Relaxed crystal structures

NaLi2P (Pmmn), relaxed in r2SCAN:
{"group": "Pmmn", "origin": 2, "cell": {"a": 4.28, "b": 5.56, "c": 6.039}, "sites": [["Na", "2a", 0.25, 0.25, 0.0666], ["Li", "4e", 0.25, 0.0275, 0.6132], ["P", "2b", 0.25, 0.75, 0.2864]]}

Na3P (P63/mmc), relaxed in r2SCAN:
{"group": "P6_3/mmc", "cell": {"a": 4.928, "c": 8.777}, "sites": [["Na", "2b", 0, 0, 0.25], ["Na", "4f", "1/3", "2/3", 0.5805], ["P", "2c", "1/3", "2/3", 0.25]]}

NaCd4P3 (R-3m), relaxed in r2SCAN:
{"group": "R-3m", "cell": {"a": 4.347, "c": 33.44}, "sites": [["Na", "3a", 0, 0, 0], ["Cd", "6c", 0, 0, 0.4017], ["Cd", "6c", 0, 0, 0.2005], ["P", "6c", 0, 0, 0.278], ["P", "3b", 0, 0, 0.5]]}

Na2LiAs (P63/mmc), relaxed in r2SCAN:
{"group": "P6_3/mmc", "cell": {"a": 4.666, "c": 9.11}, "sites": [["Li", "2b", 0, 0, 0.25], ["Na", "4f", "1/3", "2/3", 0.5861], ["As", "2c", "1/3", "2/3", 0.25]]}

NaLi2Cd3P3 (I-4m2), relaxed in r2SCAN:
{"group": "I-4m2", "cell": {"a": 4.378, "c": 18.572}, "sites": [["Na", "2a", 0, 0, 0], ["Li", "4e", 0, 0, 0.3328], ["Cd", "2b", 0, 0, 0.5], ["Cd", "4e", 0, 0, 0.1694], ["P", "4f", 0, 0.5, 0.0882], ["P", "2d", 0, 0.5, 0.75]]}

Na5LiSbP (P-6m2), relaxed in r2SCAN:
{"group": "P-6m2", "cell": {"a": 4.947, "c": 9.184}, "sites": [["Li", "1a", 0, 0, 0], ["Sb", "1c", "1/3", "2/3", 0], ["Na", "1b", 0, 0, 0.5], ["P", "1f", "2/3", "1/3", 0.5], ["Na", "2h", "1/3", "2/3", 0.3421], ["Na", "2i", "2/3", "1/3", 0.176]]}

Na5LiSb2 (P-6m2), relaxed in r2SCAN:
{"group": "P-6m2", "cell": {"a": 5.167, "c": 9.522}, "sites": [["Li", "1a", 0, 0, 0], ["Sb", "1c", "1/3", "2/3", 0], ["Na", "1b", 0, 0, 0.5], ["Sb", "1f", "2/3", "1/3", 0.5], ["Na", "2h", "1/3", "2/3", 0.3345], ["Na", "2i", "2/3", "1/3", 0.1647]]}

Na5LiSb2 (Pmmn), relaxed in r2SCAN:
{"group": "Pmmn", "origin": 2, "cell": {"a": 5.148, "b": 9.523, "c": 8.948}, "sites": [["Li", "2a", 0.25, 0.25, 0.2516], ["Sb", "2a", 0.25, 0.25, 0.5698], ["Na", "2b", 0.25, 0.75, 0.2519], ["Sb", "2b", 0.25, 0.75, 0.9077], ["Na", "4e", 0.25, 0.5844, 0.5859], ["Na", "4e", 0.25, 0.4152, 0.9197]]}

Na5LiSb2 (P-4m2), relaxed in r2SCAN:
{"group": "P-4m2", "cell": {"a": 5.146, "c": 7.42}, "sites": [["Li", "1a", 0, 0, 0], ["Na", "1b", 0.5, 0.5, 0], ["Na", "1c", 0.5, 0.5, 0.5], ["Na", "1d", 0, 0, 0.5], ["Sb", "2g", 0, 0.5, 0.2381], ["Na", "2g", 0, 0.5, 0.7718]]}
